Relaxed structures: Pm-3m YZn(110) on F-43m ScNiSb(110)

3 cells of YZn(110) on 2 of ScNiSb(110), with [1-11] along [001]; the film is strained by −1.4% and −1.4% in the plane and +1.1% along its normal. The learned potential PET-MAD placed the film on the substrate, for up to three pairs of terminations. DFT then relaxed up to 6 Å on each side of the interface, with the rest of the substrate held and the rest of the film rigid, and the same atoms of each slab alone.

The interface (22 Ni, 22 Sb, 22 Sc, 15 Y and 15 Zn atoms), relaxed in r2SCAN+rVV10:
96
Lattice="0 6.0657 0 -8.5783 0 0 0 0 48" pbc="T T F"
Sb -4.289 3.015 6.953
Sb 0 3.015 6.953
Sc -4.288 6.031 7.155
Sc 0.001 6.031 7.155
Ni -6.434 4.454 7.255
Ni -2.145 4.454 7.255
Sb -6.434 0.01 9.235
Sb -2.145 0.01 9.235
Ni -4.289 1.508 9.25
Ni 0 1.508 9.25
Sc -6.431 3.027 9.206
Sc -2.142 3.027 9.206
Sc -8.576 0.001 11.37
Sc -4.287 0.001 11.37
Sb -4.29 3.034 11.368
Sb -0.001 3.034 11.368
Ni -6.434 4.547 11.37
Ni -2.145 4.547 11.37
Sb -6.434 0 13.496
Sb -2.145 0 13.496
Ni -4.289 1.516 13.496
Ni 0 1.516 13.496
Sc -6.434 3.033 13.496
Sc -2.145 3.033 13.496
Sc -4.289 0 15.641
Sc 0 0 15.641
Sb -4.289 3.033 15.641
Sb 0 3.033 15.641
Ni -6.434 4.549 15.641
Ni -2.145 4.549 15.641
Sb -6.434 0 17.785
Sb -2.145 0 17.785
Ni -4.289 1.516 17.785
Ni 0 1.516 17.785
Sc -6.434 3.033 17.785
Sc -2.145 3.033 17.785
Sc -4.289 0 19.93
Sc 0 0 19.93
Sb -4.289 3.033 19.93
Sb 0 3.033 19.93
Ni -6.434 4.549 19.93
Ni -2.145 4.549 19.93
Sb -6.434 0 22.075
Sb -2.145 0 22.075
Ni -4.289 1.516 22.075
Ni 0 1.516 22.075
Sc -6.434 3.033 22.075
Sc -2.145 3.033 22.075
Sb -4.287 3.036 24.211
Sb 0 3.026 24.211
Ni -6.431 4.547 24.222
Ni -2.146 4.543 24.215
Sc -8.571 6.053 24.21
Sc -4.298 6.064 24.22
Ni -4.288 1.519 26.34
Ni -0.002 1.481 26.309
Sb -2.144 6.052 26.341
Sc -6.425 3.044 26.353
Sc -2.147 3.027 26.367
Sb -6.443 6.061 26.389
Sc -4.23 0.043 28.443
Sb -8.513 2.973 28.421
Sb -4.309 3.04 28.521
Sc -0.089 5.973 28.495
Ni -2.173 4.545 28.567
Ni -6.403 4.643 28.623
Y -6.946 1.403 30.791
Zn -1.909 6.002 30.762
Zn -4.109 1.588 30.895
Y -1.586 3.032 30.93
Zn -7.455 4.517 30.865
Y -4.57 4.691 31.144
Y -0.205 5.279 33.341
Zn -5.974 0.069 33.447
Y -3.121 1.052 33.48
Zn -0.24 2.201 33.541
Zn -2.942 4.095 33.532
Y -6.007 3.115 33.568
Zn -1.644 0.051 35.993
Y -7.363 1.062 35.993
Zn -4.503 2.073 35.993
Y -1.644 3.083 35.993
Zn -7.363 4.094 35.993
Y -4.503 5.105 35.993
Y -3.071 1.061 38.498
Y -5.931 3.083 38.498
Y -0.212 5.105 38.498
Zn -5.928 0.054 38.592
Zn -0.21 2.075 38.592
Zn -3.069 4.097 38.592
Zn -1.642 0.052 40.958
Zn -4.502 2.074 40.958
Zn -7.361 4.096 40.958
Y -7.361 1.064 41.07
Y -1.642 3.086 41.07
Y -4.501 5.108 41.07

The strained slab of Pm-3m YZn(110) alone (15 Y and 15 Zn atoms), relaxed in r2SCAN+rVV10:
30
Lattice="0 6.0657 0 -8.5783 0 0 0 0 24" pbc="T T F"
Y -7.342 1.02 6.958
Y -1.623 3.042 6.958
Y -4.483 5.064 6.958
Zn -1.623 0.009 7.086
Zn -4.482 2.031 7.086
Zn -7.342 4.053 7.086
Zn -5.911 0.01 9.416
Zn -0.193 2.032 9.416
Zn -3.052 4.053 9.416
Y -3.052 1.02 9.51
Y -5.911 3.042 9.51
Y -0.192 5.064 9.51
Zn -1.624 0.008 11.999
Y -7.343 1.019 11.999
Zn -4.484 2.03 11.999
Y -1.624 3.041 11.999
Zn -7.343 4.052 11.999
Y -4.484 5.063 11.999
Y -3.051 1.019 14.504
Y -5.911 3.041 14.504
Y -0.192 5.062 14.504
Zn -5.909 0.011 14.598
Zn -0.19 2.033 14.598
Zn -3.049 4.055 14.598
Zn -1.623 0.01 16.963
Zn -4.482 2.032 16.963
Zn -7.341 4.053 16.963
Y -7.341 1.022 17.075
Y -1.622 3.044 17.075
Y -4.482 5.066 17.075
